Relaxed surfaces of Mo3B (Cmcm)

Miller indices refer to the conventional cell with roughly a = 3.1 Å, b = 9.2 Å, c = 7.3 Å. A slab's termination, or an adsorbate's site, needn't be the most stable one. Unless it was free, the lattice is the bulk crystal's, which may come from another functional.

A (010) slab (6 B and 18 Mo atoms), relaxed in r2SCAN:
24
Lattice="3.1434 0 0 0 7.3096 0 0 0 27.2449" pbc="T T F"
Mo 0 5.482 7.532
Mo 1.572 0.413 8.048
Mo 1.572 3.242 8.048
B 0 1.827 9.035
B 1.572 5.482 9.175
Mo 0 4.014 9.995
Mo 0 6.95 9.995
Mo 1.572 1.827 10.81
Mo 1.572 5.482 11.85
Mo 0 0.418 12.671
Mo 0 3.237 12.671
B 1.572 1.827 13.58
B 0 5.482 13.665
Mo 1.572 4.072 14.574
Mo 1.572 6.892 14.574
Mo 0 1.827 15.395
Mo 0 5.482 16.435
Mo 1.572 0.359 17.25
Mo 1.572 3.295 17.25
B 0 1.827 18.07
B 1.572 5.482 18.21
Mo 0 4.068 19.197
Mo 0 6.896 19.197
Mo 1.572 1.827 19.713

A (021) slab (6 B and 18 Mo atoms), relaxed in r2SCAN:
24
Lattice="3.1434 0 0 1.5717 8.6236 0 0 0 25.1763" pbc="T T F"
Mo 3.143 0.111 7.5
Mo 3.143 6.393 7.796
Mo 1.572 2.021 8.063
B 1.572 4.948 8.166
Mo 3.143 3.851 9.24
B 3.143 1.408 9.629
Mo 3.143 8.303 9.632
Mo 1.572 6.088 10.235
Mo 1.572 2.363 11.122
Mo 3.143 0.055 11.718
B 3.143 7.004 11.755
Mo 3.143 4.545 11.929
Mo 1.572 6.254 13.247
B 1.572 3.794 13.421
Mo 3.143 2.12 13.459
Mo 3.143 8.436 14.054
Mo 3.143 4.711 14.941
B 3.143 0.768 15.547
Mo 1.572 2.496 15.544
Mo 1.572 6.948 15.937
B 3.143 5.851 17.01
Mo 1.572 0.154 17.114
Mo 1.572 4.405 17.381
Mo 3.143 2.065 17.677

A (041) slab (10 B and 30 Mo atoms), relaxed in r2SCAN:
40
Lattice="3.1434 0 0 1.5717 15.3185 0 0 0 24.8978" pbc="T T F"
Mo 1.572 12.95 7.298
B 3.143 0.641 8.007
Mo 1.572 2.109 8.044
Mo 1.572 10.541 8.142
Mo 3.143 4.497 8.292
Mo 3.143 8.236 8.318
B 3.143 12.149 8.692
Mo 3.143 14.538 8.68
Mo 1.572 6.236 9.39
B 1.572 8.727 9.899
Mo 3.143 10.38 10.225
Mo 3.143 1.131 10.314
Mo 1.572 3.465 10.265
Mo 1.572 12.78 10.307
B 3.143 5.147 10.732
Mo 3.143 7.583 11.104
Mo 3.143 14.59 11.612
B 1.572 1.694 12.003
Mo 3.143 3.31 12.402
Mo 1.572 9.529 12.441
Mo 1.572 5.647 12.457
Mo 3.143 11.866 12.495
B 1.572 13.483 12.895
Mo 3.143 0.586 13.285
Mo 3.143 7.593 13.793
B 3.143 10.03 14.166
Mo 1.572 2.396 14.591
Mo 1.572 11.711 14.633
Mo 3.143 14.046 14.584
Mo 3.143 4.796 14.673
B 1.572 6.449 14.999
Mo 1.572 8.94 15.507
Mo 3.143 0.639 16.218
B 3.143 3.027 16.206
Mo 3.143 6.941 16.58
Mo 3.143 10.679 16.605
Mo 1.572 4.636 16.756
Mo 1.572 13.067 16.854
B 3.143 14.535 16.891
Mo 1.572 2.226 17.6

A (131) slab (10 B and 30 Mo atoms), relaxed in r2SCAN:
40
Lattice="6.5703 0 0 2.2558 7.6304 0 0 0 24.5575" pbc="T T F"
Mo 4.478 7.457 7.519
Mo 6.302 3.386 8.095
B 0.5 1.064 8.157
Mo 4.74 1.063 8.159
Mo 2.176 2.527 8.177
B 1.62 4.741 8.154
Mo 3.955 4.702 8.441
Mo 6.324 6.007 8.817
Mo 2.249 6.735 9.152
Mo 2.424 0.35 9.973
Mo 4.096 2.667 10.155
B 5.878 4.157 10.175
B 4.882 0.307 10.259
Mo 6.632 1.855 10.257
Mo 1.649 4.074 10.395
Mo 4.065 5.396 10.955
Mo 6.572 6.093 11.435
Mo 2.473 7.34 12.072
Mo 4.325 1.186 12.277
Mo 1.851 2.048 12.281
B 3.596 3.551 12.251
B 4.836 7.314 12.307
Mo 5.958 3.525 12.485
Mo 1.86 4.772 13.122
Mo 4.367 5.469 13.602
Mo 6.783 6.79 14.162
Mo 6.114 1.379 14.3
B 1.294 2.928 14.299
Mo 2.08 0.567 14.402
B 2.554 6.707 14.382
Mo 3.751 2.884 14.585
Mo 6.182 4.13 15.406
Mo 2.108 4.858 15.74
Mo 4.476 6.162 16.117
Mo 4 0.707 16.381
Mo 1.436 2.171 16.398
B 5.676 2.17 16.4
B 6.812 6.123 16.404
Mo 8.7 7.479 16.462
Mo 3.954 3.407 17.038

A (011) slab (8 B and 24 Mo atoms), relaxed in r2SCAN:
32
Lattice="3.1434 0 0 0 11.7122 0 0 0 26.0728" pbc="T T F"
B 0 9.894 7.614
Mo 1.572 8.304 7.911
Mo 0 1.981 8.446
Mo 1.572 11.248 8.533
Mo 1.572 3.983 8.885
Mo 0 6.312 9.209
Mo 0 9.287 9.771
B 1.572 1.941 10.108
B 1.572 7.675 10.206
Mo 0 0.345 10.635
Mo 0 3.372 11.101
Mo 1.572 5.602 11.353
Mo 0 7.63 11.948
Mo 1.572 10.098 11.927
Mo 1.572 1.374 12.493
B 0 5.421 13.044
B 0 11.468 13.028
Mo 1.572 3.803 13.58
Mo 1.572 6.791 14.145
Mo 0 9.259 14.125
Mo 1.572 11.287 14.72
Mo 0 1.804 14.972
Mo 0 4.832 15.438
B 1.572 9.214 15.867
B 1.572 3.236 15.965
Mo 0 7.602 16.302
Mo 0 10.577 16.864
Mo 1.572 1.193 17.188
Mo 1.572 5.641 17.54
Mo 0 3.196 17.627
Mo 1.572 8.585 18.162
B 0 6.995 18.459

A (130) slab (10 B and 30 Mo atoms), relaxed in r2SCAN:
40
Lattice="6.5703 0 0 0 7.3096 0 0 0 24.5117" pbc="T T F"
B 1.6 5.482 7.415
Mo 6.295 4.103 7.751
Mo 3.947 5.482 7.754
Mo 6.295 6.861 7.751
Mo 2.198 0.352 8.034
Mo 2.198 3.302 8.034
B 0.501 1.827 8.316
Mo 4.718 1.827 8.392
B 5.865 5.482 9.508
Mo 1.631 5.482 9.734
Mo 4.06 4.058 9.914
Mo 4.06 6.907 9.914
Mo 0.027 0.394 10.154
Mo 0.027 3.261 10.154
Mo 2.411 1.827 10.447
B 4.843 1.827 10.656
B 3.603 5.482 11.696
Mo 5.962 5.482 11.866
Mo 1.848 4.064 12.129
Mo 1.848 6.901 12.129
Mo 4.328 0.409 12.383
Mo 4.328 3.246 12.383
Mo 0.214 1.827 12.646
B 2.573 1.827 12.815
B 1.333 5.482 13.856
Mo 3.765 5.482 14.065
Mo 6.149 4.049 14.358
Mo 6.149 6.915 14.358
Mo 2.116 0.403 14.598
Mo 2.116 3.252 14.598
Mo 4.545 1.827 14.777
B 0.311 1.827 15.003
Mo 1.458 5.482 16.119
B 5.675 5.482 16.196
Mo 3.978 4.007 16.478
Mo 3.978 6.957 16.478
Mo 6.451 0.448 16.761
Mo 2.229 1.827 16.758
Mo 6.451 3.207 16.761
B 4.576 1.827 17.096
